Relaxed point defects in Sb2O3 (Pccn)

Each is one defect in a periodic cell, named by the atoms that it adds and removes. Nearby atoms may have rearranged, and its site needn't be the most stable one. Unless it was free, the lattice is the bulk crystal's, which may come from another functional.

One interstitial Ni atom (NiO48Sb32, charge +2), loosely relaxed in r2SCAN:
81
Lattice="0 0 -10.8756 10.0577 0 -5.4378 0 -12.5193 0" pbc="T T T"
O 9.213 -0.616 -15.402
Sb 9.851 -4.664 -14.477
O 6.777 -11.739 -14.405
Sb 7.746 -1.544 -14.442
O 6.092 -9.27 -13.623
O 8.989 -2.923 -13.579
O 4.285 -5.477 -12.864
Sb 7.312 -10.582 -12.827
Sb 5.176 -7.643 -12.715
O 9.266 -5.464 -12.742
O 8.229 -0.734 -12.51
Sb 2.7 -4.724 -11.886
Sb 4.707 -1.681 -11.879
Sb 7.703 -4.738 -11.758
Sb 9.798 -1.801 -11.799
O 6.059 -11.737 -11.671
O 1.795 -6.999 -11.664
O 6.809 -6.903 -11.74
O 3.735 -3.203 -11.013
Ni 7.546 -12.515 -10.874
O 6.336 -9.307 -10.915
O 8.753 -3.21 -10.842
O 1.263 -9.318 -10.735
O 4.22 -0.747 -10.154
O 3.233 -5.544 -10.117
O 9.029 -0.776 -10.077
Sb 5.291 -10.716 -9.952
Sb 7.383 -7.774 -10.001
O 8.28 -5.612 -10.021
Sb 2.327 -7.794 -9.877
Sb 0.253 -10.842 -9.848
O 6.863 -11.775 -9.237
Sb 4.74 -4.623 -9.17
Sb 9.915 -4.867 -9.05
Sb 2.706 -1.542 -9.145
O 5.82 -7.042 -9.021
O 1.769 -11.773 -8.933
O 0.8 -6.948 -8.887
Sb 7.777 -1.92 -8.912
O 3.745 -3.108 -8.298
O 6.1 -9.576 -8.174
O 8.998 -3.244 -8.134
O 1.3 -9.397 -8.015
O 4.241 -5.563 -7.431
O 3.266 -0.736 -7.381
Sb 7.338 -10.941 -7.3
Sb 5.23 -7.829 -7.284
O 9.349 -5.593 -7.265
O 8.321 -0.779 -7.335
Sb 2.332 -10.968 -7.17
Sb 0.296 -7.883 -7.15
Sb 4.783 -1.666 -6.468
Sb 2.712 -4.717 -6.437
Sb 7.834 -4.632 -6.35
O 5.882 -11.892 -6.347
O 6.771 -7.035 -6.3
O 0.814 -11.761 -6.162
O 1.799 -6.963 -6.196
Sb 9.828 -1.518 -6.232
O 3.777 -3.191 -5.581
O 6.418 -9.499 -5.457
O 8.704 -3.027 -5.42
O 1.299 -9.307 -5.3
O 3.241 -5.507 -4.651
O 4.297 -0.753 -4.708
Sb 5.274 -10.991 -4.639
O 8.317 -5.476 -4.584
Sb 7.268 -7.87 -4.535
Sb 0.33 -10.831 -4.437
Sb 2.331 -7.789 -4.427
Sb 4.77 -4.561 -3.773
Sb 2.719 -1.523 -3.736
O 5.745 -6.92 -3.623
O 1.816 -11.778 -3.49
O 0.747 -7.032 -3.453
O 3.748 -3.065 -2.861
O 1.291 -9.436 -2.578
O 3.223 -0.726 -1.948
Sb 2.318 -10.977 -1.702
Sb 0.264 -7.943 -1.666
O 0.741 -11.751 -0.731

One interstitial Ni atom (NiO48Sb32, charge +4), loosely relaxed in r2SCAN:
81
Lattice="0 0 -10.8756 10.0577 0 -5.4378 0 -12.5193 0" pbc="T T T"
O 9.289 -0.723 -15.483
Sb 9.955 -4.704 -14.622
Sb 7.795 -1.671 -14.594
O 6.755 -11.897 -14.396
O 8.842 -3.162 -13.67
O 6.43 -9.477 -13.382
O 4.24 -5.694 -12.787
O 9.496 -5.423 -12.794
O 8.272 -0.666 -12.796
Sb 7.281 -11.15 -12.623
Sb 5.306 -8.01 -12.571
Sb 7.977 -4.368 -12.033
Sb 4.733 -1.768 -11.906
O 6.818 -6.951 -11.836
Sb 2.706 -4.846 -11.833
Sb 9.906 -1.331 -11.782
O 5.663 -11.836 -11.731
O 1.808 -7.078 -11.673
O 3.725 -3.247 -10.986
O 8.875 -2.96 -10.959
O 1.208 -9.409 -10.752
O 6.07 -9.362 -10.539
Sb 7.645 -7.391 -10.153
O 8.492 -5.554 -10.211
O 3.298 -5.606 -10.076
O 4.257 -0.788 -10.112
Sb 5.013 -11.174 -9.976
O 9.275 -0.582 -10.032
Sb 0.178 -10.948 -9.88
Sb 2.286 -7.918 -9.871
Ni 7.654 -9.924 -9.768
Sb 4.77 -4.544 -9.225
O 6.838 -11.542 -9.102
Sb 7.833 -1.642 -9.119
Sb 2.69 -1.545 -9.066
O 0.773 -6.924 -8.973
Sb 9.923 -4.711 -8.986
O 1.686 -11.751 -8.851
O 6.281 -6.736 -8.947
O 8.794 -3.182 -8.281
O 3.718 -3.133 -8.267
O 1.207 -9.294 -8.024
O 6.968 -9.216 -8.01
O 4.39 -5.567 -7.451
Sb 5.491 -7.731 -7.424
O 3.303 -0.725 -7.356
O 8.324 -0.739 -7.383
O 9.281 -5.521 -7.286
Sb 0.21 -7.718 -7.205
Sb 2.157 -10.814 -7.109
Sb 7.4 -10.912 -6.949
Sb 4.83 -1.628 -6.452
Sb 2.848 -4.728 -6.431
Sb 9.832 -1.567 -6.368
O 5.734 -11.812 -6.313
Sb 7.741 -4.67 -6.314
O 0.544 -11.645 -6.212
O 1.779 -7.001 -6.209
O 6.753 -6.964 -6.126
O 3.812 -3.145 -5.55
O 8.694 -3.037 -5.494
O 6.431 -9.582 -5.347
O 1.18 -9.373 -5.275
O 3.334 -5.591 -4.66
O 4.331 -0.763 -4.675
O 8.356 -5.512 -4.589
Sb 5.209 -11.065 -4.507
Sb 7.294 -7.952 -4.451
Sb 0.133 -10.817 -4.391
Sb 2.243 -7.819 -4.437
Sb 2.845 -1.776 -3.762
Sb 4.872 -4.866 -3.624
O 1.548 -11.847 -3.512
O 5.686 -7.209 -3.52
O 0.657 -7.043 -3.463
O 3.893 -3.222 -2.83
O 0.988 -9.545 -2.585
O 3.252 -0.845 -1.996
Sb 2.179 -11.019 -1.795
Sb 0.189 -7.91 -1.645
O 0.738 -11.875 -0.718

One interstitial Ni atom (NiO48Sb32), loosely relaxed in r2SCAN:
81
Lattice="0 0 -10.8756 10.0577 0 -5.4378 0 -12.5193 0" pbc="T T T"
O 9.231 -0.7 -15.647
Sb 7.723 -1.558 -14.67
Sb 9.767 -4.621 -14.551
O 6.787 -11.737 -14.472
O 8.807 -3.018 -13.778
O 6.277 -9.39 -13.498
O 8.258 -0.677 -12.913
O 9.273 -5.478 -12.779
Sb 7.294 -10.972 -12.678
O 4.278 -5.533 -12.75
Sb 5.319 -7.881 -12.543
Sb 9.772 -1.616 -12.002
Sb 4.73 -1.684 -11.873
O 5.736 -11.812 -11.752
Sb 2.684 -4.759 -11.848
Sb 7.646 -4.711 -11.722
O 6.909 -7.094 -11.623
O 1.801 -6.979 -11.621
O 8.691 -3.055 -11.067
O 3.753 -3.222 -10.954
O 6.205 -9.44 -10.769
O 1.219 -9.3 -10.749
O 4.177 -0.697 -10.154
O 9.318 -0.739 -10.219
Sb 5.181 -11.054 -9.979
Sb 0.218 -10.906 -9.988
O 8.481 -5.551 -10.006
O 3.144 -5.498 -10.044
Sb 7.445 -8.141 -9.912
Sb 2.269 -7.828 -9.813
Ni 6.742 -5.029 -9.314
Sb 7.856 -1.856 -9.308
Sb 4.53 -4.431 -9.105
Sb 2.582 -1.335 -9.116
O 6.724 -11.866 -9.046
O 1.762 -11.663 -8.962
O 6.196 -6.998 -8.869
O 0.73 -6.91 -8.936
O 9.093 -3.116 -8.352
O 3.589 -2.934 -8.273
O 6.585 -9.396 -8.071
O 1.207 -9.262 -8.037
O 8.273 -0.816 -7.507
O 4.077 -5.418 -7.393
O 3.226 -0.59 -7.378
Sb 7.434 -11.174 -7.322
O 9.415 -5.526 -7.268
Sb 5.484 -7.961 -7.208
Sb 0.128 -7.708 -7.194
Sb 2.21 -10.759 -7.142
Sb 7.745 -4.768 -6.466
Sb 9.767 -1.676 -6.499
Sb 4.711 -1.588 -6.466
O 0.693 -11.769 -6.331
O 5.826 -11.757 -6.294
Sb 2.631 -4.691 -6.276
O 6.858 -6.948 -6.165
O 1.663 -6.984 -6.139
O 3.678 -3.077 -5.55
O 8.678 -3.126 -5.635
O 1.222 -9.493 -5.315
O 6.221 -9.26 -5.343
O 4.236 -0.712 -4.7
Sb 5.267 -10.889 -4.567
O 3.295 -5.522 -4.576
O 8.24 -5.491 -4.627
Sb 0.141 -11.093 -4.53
Sb 2.231 -7.978 -4.445
Sb 7.319 -7.825 -4.399
Sb 2.764 -1.677 -3.751
O 1.709 -11.855 -3.561
Sb 0.01 -4.813 -3.581
Sb 4.853 -4.725 -3.629
O 0.775 -7.032 -3.436
O 5.812 -6.959 -3.425
O 3.869 -3.102 -2.817
O 1.39 -9.369 -2.603
O 3.237 -0.778 -1.969
Sb 2.354 -11.027 -1.853
Sb 0.312 -7.957 -1.659
O 0.807 -11.74 -0.834

One interstitial Ni atom (NiO48Sb32, charge +1, atomic moments summing to 1 μB), loosely relaxed in r2SCAN:
81
Lattice="0 0 -10.8756 10.0577 0 -5.4378 0 -12.5193 0" pbc="T T T"
O 9.246 -0.65 -15.476
Sb 9.844 -4.663 -14.522
Sb 7.774 -1.533 -14.466
O 6.787 -11.726 -14.35
O 6.11 -9.274 -13.551
O 8.944 -3.011 -13.646
O 4.281 -5.471 -12.848
O 9.27 -5.507 -12.786
Sb 7.287 -10.624 -12.709
Sb 5.176 -7.664 -12.672
O 8.319 -0.757 -12.647
Sb 2.716 -4.692 -11.869
Sb 7.729 -4.739 -11.801
Sb 9.843 -1.782 -11.841
Sb 4.733 -1.626 -11.85
O 1.793 -6.996 -11.67
O 6.799 -6.914 -11.709
O 5.904 -11.697 -11.637
O 3.767 -3.18 -11.003
Ni 7.546 -12.514 -10.872
O 8.795 -3.22 -10.911
O 6.297 -9.297 -10.843
O 1.265 -9.331 -10.747
O 3.252 -5.533 -10.11
O 9.188 -0.816 -10.112
O 4.198 -0.728 -10.128
Sb 7.359 -7.773 -9.954
O 8.292 -5.601 -10.05
Sb 0.254 -10.869 -9.875
Sb 5.245 -10.733 -9.91
Sb 2.327 -7.808 -9.893
O 6.771 -11.747 -9.098
Sb 9.914 -4.848 -9.089
Sb 4.751 -4.61 -9.149
Sb 2.691 -1.541 -9.126
O 5.816 -6.997 -8.976
Sb 7.805 -1.882 -9.031
O 1.776 -11.786 -8.944
O 0.8 -6.978 -8.909
O 3.735 -3.097 -8.285
O 8.98 -3.242 -8.203
O 6.137 -9.489 -8.106
O 1.303 -9.409 -8.03
O 4.239 -5.531 -7.409
O 8.312 -0.79 -7.393
O 3.26 -0.722 -7.369
Sb 7.309 -10.953 -7.279
O 9.345 -5.595 -7.31
Sb 2.346 -10.965 -7.187
Sb 0.285 -7.894 -7.172
Sb 5.238 -7.828 -7.24
Sb 2.711 -4.702 -6.422
Sb 7.834 -4.646 -6.39
Sb 4.784 -1.637 -6.44
O 5.848 -11.858 -6.274
O 6.779 -7.023 -6.264
Sb 9.83 -1.543 -6.318
O 0.838 -11.781 -6.187
O 1.785 -6.975 -6.207
O 3.777 -3.179 -5.57
O 8.779 -3.081 -5.497
O 6.336 -9.442 -5.38
O 1.27 -9.331 -5.313
O 4.275 -0.755 -4.679
Sb 5.271 -10.965 -4.554
O 3.244 -5.512 -4.646
O 8.31 -5.487 -4.619
Sb 0.303 -10.883 -4.465
Sb 7.266 -7.859 -4.496
Sb 2.319 -7.82 -4.448
Sb 4.77 -4.569 -3.757
Sb 2.707 -1.539 -3.713
O 5.748 -6.92 -3.575
O 1.816 -11.782 -3.505
O 0.755 -7.038 -3.471
O 3.741 -3.076 -2.848
O 1.297 -9.429 -2.592
O 3.222 -0.725 -1.934
Sb 2.329 -10.965 -1.725
Sb 0.265 -7.935 -1.686
O 0.763 -11.752 -0.759

One interstitial Ni atom (NiO48Sb32, charge +3, atomic moments summing to 1.1 μB), loosely relaxed in r2SCAN:
81
Lattice="0 0 -10.8756 10.0577 0 -5.4378 0 -12.5193 0" pbc="T T T"
O 9.312 -0.751 -15.496
Sb 9.959 -4.726 -14.625
Sb 7.796 -1.664 -14.596
O 6.713 -11.881 -14.408
O 8.814 -3.215 -13.692
O 6.338 -9.445 -13.445
O 4.244 -5.645 -12.791
O 9.454 -5.464 -12.807
O 8.31 -0.722 -12.831
Sb 7.301 -11.078 -12.671
Sb 5.249 -7.988 -12.574
Sb 7.948 -4.365 -12.07
Sb 4.762 -1.721 -11.891
O 6.755 -6.934 -11.822
Sb 2.728 -4.792 -11.828
Sb 9.91 -1.372 -11.801
O 5.72 -11.835 -11.719
O 1.791 -7.06 -11.675
O 3.747 -3.213 -10.979
O 8.881 -2.995 -10.978
O 1.204 -9.403 -10.761
O 6.131 -9.391 -10.569
O 8.414 -5.525 -10.212
Sb 7.604 -7.386 -10.144
O 3.306 -5.589 -10.079
O 4.27 -0.773 -10.103
Sb 5.074 -11.111 -9.981
O 9.296 -0.617 -10.048
Sb 0.189 -10.959 -9.898
Sb 2.283 -7.914 -9.892
Ni 7.713 -9.923 -9.627
Sb 4.775 -4.563 -9.182
Sb 7.83 -1.634 -9.123
Sb 2.704 -1.544 -9.086
O 6.803 -11.572 -8.981
O 0.781 -6.934 -8.973
Sb 9.89 -4.704 -9.039
O 1.7 -11.748 -8.874
O 6.213 -6.76 -8.928
O 8.787 -3.192 -8.288
O 3.709 -3.123 -8.259
O 1.246 -9.292 -8.04
O 6.968 -9.219 -7.929
Sb 5.508 -7.823 -7.399
O 4.344 -5.529 -7.426
O 8.331 -0.78 -7.37
O 3.283 -0.714 -7.361
O 9.27 -5.553 -7.345
Sb 0.211 -7.744 -7.214
Sb 2.199 -10.826 -7.135
Sb 7.336 -10.947 -6.907
Sb 2.825 -4.686 -6.428
Sb 4.809 -1.598 -6.444
Sb 9.854 -1.596 -6.385
O 5.651 -11.803 -6.286
Sb 7.773 -4.691 -6.326
O 0.62 -11.679 -6.207
O 1.75 -6.977 -6.216
O 6.731 -6.989 -6.104
O 3.783 -3.113 -5.542
O 8.773 -3.102 -5.51
O 6.36 -9.589 -5.333
O 1.235 -9.385 -5.295
O 3.316 -5.56 -4.662
O 4.302 -0.753 -4.656
O 8.4 -5.562 -4.624
Sb 5.146 -11.068 -4.465
Sb 2.265 -7.812 -4.465
Sb 0.193 -10.839 -4.394
Sb 7.236 -7.976 -4.412
Sb 2.822 -1.755 -3.733
Sb 4.863 -4.837 -3.637
O 1.617 -11.85 -3.503
O 5.647 -7.161 -3.517
O 0.704 -7.035 -3.477
O 3.905 -3.191 -2.824
O 1.074 -9.525 -2.597
O 3.264 -0.823 -1.972
Sb 2.222 -11.009 -1.78
Sb 0.209 -7.909 -1.683
O 0.76 -11.86 -0.735
